Relaxed structures from a DFT study of gaseous C2F6; name: hexafluoroethane

They can include metastable forms and fragments. An ion may have rearranged or come apart. Learned potentials proposed many of the starting structures.

The neutral form of the molecule with SMILES FC(F)(F)C(F)(F)F (2 C and 6 F atoms, singlet), relaxed in ωB97X-D3(BJ):
8
pbc="F F F"
F 1.124 0.053 1.346
C 0.774 -0.001 0.062
F 1.269 -1.113 -0.478
F 1.28 1.055 -0.573
C -0.774 0.001 -0.062
F -1.28 -1.055 0.573
F -1.269 1.113 0.478
F -1.124 -0.053 -1.346

The cation of the molecule with SMILES FC(F)(F)C(F)(F)F (2 C and 6 F atoms, charge +1, doublet), relaxed in ωB97X-D3(BJ):
8
pbc="F F F"
F 1.52 0.02 0.972
C 1.033 -0.019 -0.208
F 1.136 -1.129 -0.83
F 1.154 1.041 -0.909
C -1.033 0.019 0.208
F -1.154 -1.04 0.91
F -1.137 1.13 0.828
F -1.52 -0.021 -0.972

The anion of the molecule with SMILES FC(F)(F)C(F)(F)F (2 C and 6 F atoms, charge -1, doublet), relaxed in ωB97X-D3(BJ):
8
pbc="F F F"
F 1.211 0.043 1.468
C 0.793 0.004 0.155
F 1.351 -1.103 -0.364
F 1.356 1.073 -0.432
C -0.701 0.001 -0.033
F -1.232 -1.074 0.595
F -1.226 1.12 0.521
F -1.552 -0.065 -1.909
